Relaxed crystal structures

Ba2YGaTe5 (Cmc21), relaxed in PBE:
{"group": "Cmc2_1", "cell": {"a": 4.5, "b": 20.561, "c": 14.208}, "sites": [["Ba", "4a", 0, 0.1219, 0], ["Ba", "4a", 0, 0.1258, 0.3632], ["Y", "4a", 0, 0.2056, 0.6621], ["Ga", "4a", 0, 0.4382, 0.2564], ["Te", "4a", 0, 0.0482, 0.6468], ["Te", "4a", 0, 0.2953, 0.0167], ["Te", "4a", 0, 0.3123, 0.3159], ["Te", "4a", 0, 0.3513, 0.6802], ["Te", "4a", 0, 0.5, 0.917]]}

Fe2TaGa (Fm-3m), relaxed in PBE:
{"group": "Fm-3m", "cell": {"a": 5.913}, "sites": [["Ga", "4a", 0, 0, 0], ["Ta", "4b", 0.5, 0.5, 0.5], ["Fe", "8c", 0.25, 0.25, 0.25]]}

TiFeCoGa (F-43m), relaxed in PBE:
{"group": "F-43m", "cell": {"a": 5.811}, "sites": [["Ga", "4a", 0, 0, 0], ["Ti", "4b", 0.5, 0.5, 0.5], ["Fe", "4c", 0.25, 0.25, 0.25], ["Co", "4d", 0.75, 0.75, 0.75]]}

NaGaTe2 (I4/mcm), relaxed in PBE:
{"group": "I4/mcm", "cell": {"a": 8.287, "c": 6.886}, "sites": [["Na", "4a", 0, 0, 0.25], ["Ga", "4b", 0, 0.5, 0.25], ["Te", "8h", 0.1753, 0.6753, 0]]}

Cs2NaGaBi2 (Ibam), relaxed in PBE:
{"group": "Ibam", "cell": {"a": 7.648, "b": 17.411, "c": 7.452}, "sites": [["Ga", "4a", 0, 0, 0.25], ["Na", "4b", 0.5, 0, 0.25], ["Bi", "8j", 0.2061, 0.0889, 0], ["Cs", "8j", 0.7401, 0.1657, 0]]}

ReGa2Ge (P42/mnm), relaxed in PBE:
{"group": "P4_2/mnm", "cell": {"a": 6.457, "c": 7.221}, "sites": [["Re", "4f", 0.338, 0.338, 0], ["Ge", "4c", 0, 0.5, 0], ["Ga", "8j", 0.1566, 0.1566, 0.265]]}

ReGa2Ge (P42nm), relaxed in PBE:
{"group": "P4_2nm", "cell": {"a": 6.633, "c": 6.798}, "sites": [["Re", "4c", 0.3411, 0.3411, 0], ["Ga", "4b", 0, 0.5, -0.0046], ["Ga", "4c", 0.1554, 0.1554, 0.736], ["Ge", "4c", 0.1572, 0.1572, 0.2693]]}

ReGa2Ge (P21/c), no spin, relaxed in PBE:
{"group": "P2_1/n", "cell": {"a": 6.63, "b": 6.641, "c": 6.807, "beta": 87.75}, "sites": [["Re", "4e", 0.341, 0.3412, 0.0077], ["Ga", "2c", 0, 0.5, 0], ["Ga", "2b", 0.5, 0, 0], ["Ga", "4e", 0.1585, 0.1578, 0.7393], ["Ge", "4e", 0.1543, 0.1549, 0.272]]}

Rb2NaGaBi2 (Ibam), relaxed in PBE:
{"group": "Ibam", "cell": {"a": 7.433, "b": 16.762, "c": 7.394}, "sites": [["Ga", "4a", 0, 0, 0.25], ["Na", "4b", 0.5, 0, 0.25], ["Bi", "8j", 0.2068, 0.0954, 0], ["Rb", "8j", 0.7386, 0.1675, 0]]}
